Crystal record: Sr2Pb3O8 (C2/m)

This crystal was modelled from Ba2Sn3O8 (C2/m; itself a constructed crystal) by replacing Ba by Sr, then replacing Sn by Pb.

Method
HSE06: hybrid DFT (VASP), gave the structure
G0W0@PBEsol: many-body GW (VASP), at the HSE06 geometry
r2SCAN: meta-GGA DFT (VASP), relaxed for itself

Computing times, on virtual CPUs of a shared Intel Xeon server
Method | k-points | One run
HSE06 (VASP) | 3×3×3 | 16 min on 16 CPUs
r2SCAN (VASP) | 5×5×5 | 4.8 min on 4 CPUs
TASK (VASP) | 5×5×5 | 5.9 min on 2 CPUs
G0W0@PBEsol (VASP) | 2×2×3 | 11 min on 16 CPUs
evGW@r2SCAN (VASP) | 2×2×3 | 18 min on 16 CPUs
One run is the wall time to compute the 13-atom cell from scratch, at fixed geometry with those k-points, plus any analysis of its bands, orbitals and charges, which differs between methods. Semilocal runs correct the energies, forces and stresses of HSE06 (VASP) for a coarse k-mesh, and a single run's time leaves them out.

The G0W0@PBEsol gap is rough, as its basis and k-mesh aren't fully converged. Spin-orbit coupling is left out of the properties listed below, though the crystal holds Pb. The HSE06 k-mesh is coarse, which can put its gap about 0.05 eV off.

Structure
The crystal is monoclinic (C2/m). Its primitive cell in extended XYZ format, in Å:
13
Lattice="6.032 -3.3519 -0.1169 6.032 3.3519 -0.1169 -1.899 0 5.2794" pbc="T T T"
O 0.421 0 2.16
O 9.744 0 2.886
O 3.689 0 2.804
O 6.476 0 2.241
O 5.625 -1.892 4.587
O 4.54 1.892 0.459
O 4.54 -1.892 0.459
O 5.625 1.892 4.587
Pb 0 0 0
Pb 5.082 -1.6 2.523
Pb 5.082 1.6 2.523
Sr 1.79 0 4.379
Sr 8.375 0 0.667

Stability
At 0 K, the machine-learned potential MACE-MPA-0 finds no imaginary vibration at the zone centre.

Properties
Method | Band gap (eV) | Formation energy (eV/atom) | Volume per atom (Å³) | Harmonic-mean electron mass (m_e)
HSE06 | 2.51 | −1.560 | 16.31 | n/a
G0W0@PBEsol | 2.27 | n/a | n/a | n/a
r2SCAN | 1.61 | −1.752 | 16.50 | 0.369

In HSE06 the gap is indirect; the conduction edge is mainly Pb s and O p. evGW@r2SCAN tends to overestimate gaps. The self-consistent evGW@r2SCAN in the program VASP gives a band gap of 2.88 eV.